Relaxed structures: Fm-3m K2PdCl6(111) on Fd-3m Si(111)

1 cell of K2PdCl6(111) on 3 of Si(111), with [1-10] along [1-21]; the film is strained by −2.2% and −2.2% in the plane and +1.9% along its normal. The learned potential PET-MAD placed the film on the substrate, for up to three pairs of terminations. DFT then relaxed up to 6 Å on each side of the interface, with the rest of the substrate held and the rest of the film rigid, and the same atoms of each slab alone.

The interface (24 Cl, 3 H, 8 K, 4 Pd and 48 Si atoms), relaxed in r2SCAN+rVV10:
87
Lattice="0 6.6516 0 -5.7604 -3.3258 0 0 0 60.48" pbc="T T F"
H -3.829 0.006 6.788
H -5.749 3.332 6.788
H -1.909 3.332 6.788
Si -3.832 0.004 8.282
Si -5.752 3.33 8.282
Si -1.911 3.33 8.282
Si -5.753 1.111 9.038
Si -1.913 1.111 9.038
Si -3.833 4.437 9.038
Si -5.751 1.112 11.387
Si -1.911 1.112 11.387
Si -3.831 4.438 11.387
Si -5.751 -1.106 12.167
Si -3.831 2.22 12.167
Si -1.911 5.546 12.167
Si -1.92 -1.109 14.514
Si -3.84 2.217 14.514
Si 0 2.217 14.514
Si -3.84 0 15.298
Si 0 0 15.298
Si -1.92 3.326 15.298
Si -3.84 0 17.649
Si 0 0 17.649
Si -1.92 3.326 17.649
Si -3.84 -2.217 18.433
Si -1.92 1.109 18.433
Si 0 4.434 18.433
Si -3.84 -2.217 20.785
Si -1.92 1.109 20.785
Si 0 4.434 20.785
Si -1.92 -1.109 21.569
Si -3.84 2.217 21.569
Si 0 2.217 21.569
Si -1.92 -1.109 23.92
Si -3.84 2.217 23.92
Si 0 2.217 23.92
Si -3.84 0 24.704
Si 0 0 24.704
Si -1.92 3.326 24.704
Si -3.828 0.011 27.056
Si -0.022 0.01 27.056
Si -1.926 3.307 27.056
Si -3.847 -2.216 27.785
Si -0.006 4.434 27.784
Si -1.925 1.11 27.914
Si -3.85 -2.216 30.115
Si -0.008 4.436 30.115
Si -1.928 1.11 30.318
Si -5.718 -1.077 30.934
Si -3.901 2.25 30.931
Si -1.931 5.485 30.93
Cl -5.39 -0.858 33.035
Cl -4.253 2.422 33.028
Cl -1.909 5.09 33.024
K -1.927 1.103 34.42
Pd -0.008 4.394 35.098
Cl -3.853 0.801 36.519
Cl -1.19 2.889 36.538
Cl -0.722 6.191 36.504
K -3.847 4.4 37.116
Cl -5.727 -2.257 39.628
Cl -2.91 -0.628 39.627
Cl -2.909 2.769 39.63
K -0.009 4.396 39.559
Pd -3.848 4.397 40.986
Cl -4.785 -0.626 42.343
Cl -4.787 2.769 42.343
Cl -1.971 4.391 42.344
K -1.928 1.069 42.415
K -3.849 4.396 45.218
Cl -0.989 -0.557 45.289
Cl -3.807 1.069 45.287
Cl -0.989 2.698 45.286
Pd -1.928 1.071 46.645
Cl -2.867 -0.557 48.003
Cl -0.05 1.065 48.004
Cl -2.865 2.7 48.002
K -0.008 4.395 48.074
K -1.925 1.071 50.869
Cl -4.832 -0.55 50.975
Cl -4.831 2.686 50.972
Cl -1.874 4.393 50.974
Pd -0.005 4.395 52.354
K -3.849 4.396 53.526
Cl -3.88 1.068 53.699
Cl -0.954 2.759 53.694
Cl -0.952 6.034 53.691

The strained slab of Fm-3m K2PdCl6(111) alone (24 Cl, 8 K and 4 Pd atoms), relaxed in r2SCAN+rVV10:
36
Lattice="0 6.6516 0 -5.7604 -3.3258 0 0 0 33.6" pbc="T T F"
Cl -4.827 -0.565 6.916
Cl -4.829 2.709 6.926
Cl -1.902 4.395 6.924
K -1.935 1.068 7.089
Pd -0.01 4.393 8.262
Cl -3.902 1.062 9.644
Cl -0.945 2.772 9.639
Cl -0.943 6.01 9.642
K -3.853 4.39 9.749
K -0.012 4.389 12.543
Cl -5.73 -2.264 12.613
Cl -2.913 -0.636 12.611
Cl -2.912 2.761 12.614
Pd -3.851 4.389 13.97
Cl -4.788 -0.634 15.328
Cl -4.79 2.761 15.328
Cl -1.974 4.383 15.329
K -1.931 1.062 15.399
K -3.852 4.389 18.203
Cl -0.992 -0.565 18.273
Cl -3.81 1.061 18.272
Cl -0.992 2.69 18.271
Pd -1.931 1.063 19.63
Cl -2.87 -0.565 20.987
Cl -0.053 1.057 20.988
Cl -2.868 2.692 20.987
K -0.011 4.387 21.058
K -1.927 1.063 23.853
Cl -4.835 -0.558 23.96
Cl -4.834 2.678 23.956
Cl -1.877 4.385 23.959
Pd -0.008 4.387 25.338
K -3.852 4.388 26.511
Cl -3.883 1.061 26.684
Cl -0.957 2.752 26.678
Cl -0.955 6.026 26.676
